Relaxed structures from a DFT study of one Na atom on free-standing graphene with a trivacancy

They can include metastable forms and reference structures, such as a clean host or a free molecule. Learned potentials proposed many of the starting structures, and made any amorphous part.

A slab (C69Na, net moment 0.1 μB), relaxed in r2SCAN+rVV10:
70
Lattice="14.7285 0 0 -7.3642 12.7552 0 0 0 14" pbc="T T F"
C 4.901 0.118 6.102
C 7.362 0.13 6.087
C 9.821 0.12 6.101
C 4.895 1.531 6.099
C 9.829 1.532 6.096
C 7.362 1.556 6.088
C 3.633 2.17 6.115
C 11.088 2.174 6.112
C 6.128 2.262 6.092
C 8.593 2.263 6.089
C -1.231 3.629 6.14
C 1.229 3.629 6.144
C 3.664 3.63 6.111
C 11.06 3.634 6.106
C 6.136 3.69 6.094
C 8.589 3.691 6.092
C -0.001 4.339 6.136
C -2.456 4.359 6.104
C 2.451 4.357 6.109
C 4.898 4.384 6.101
C 7.362 4.418 6.092
C 9.825 4.386 6.096
C -2.466 5.79 6.092
C 0 5.765 6.105
C 2.464 5.789 6.097
C 4.92 5.835 6.098
C 9.807 5.836 6.093
C 7.363 5.864 6.093
C -3.693 6.529 6.09
C -1.228 6.482 6.091
C 1.226 6.482 6.095
C 3.69 6.528 6.096
C 6.149 6.595 6.095
C 8.576 6.597 6.092
C -1.223 7.902 6.084
C 1.225 7.903 6.087
C -3.696 7.963 6.089
C 3.694 7.961 6.094
C 6.165 8.069 6.095
C 8.563 8.069 6.092
C -2.448 8.621 6.084
C 0 8.613 6.083
C 2.446 8.621 6.089
C -4.92 8.727 6.093
C 4.918 8.725 6.097
C 7.364 8.884 6.094
C -2.427 10.036 6.086
C 0 10.039 6.083
C 2.429 10.036 6.089
C -4.894 10.158 6.101
C 4.897 10.154 6.103
C 7.365 10.516 6.09
C -3.622 10.742 6.096
C 3.622 10.743 6.098
C -1.212 10.752 6.086
C 1.211 10.753 6.087
C -5.964 11.131 6.106
C 5.973 11.112 6.108
C -3.681 12.143 6.113
C 3.677 12.146 6.113
C -1.226 12.17 6.09
C 1.223 12.171 6.089
C -4.998 12.652 6.134
C 4.983 12.666 6.135
C 2.378 1.387 6.166
C 12.343 1.395 6.164
C -1.196 2.194 6.243
C 1.191 2.191 6.246
C -0.003 1.5 6.444
Na 7.375 12.402 7.917
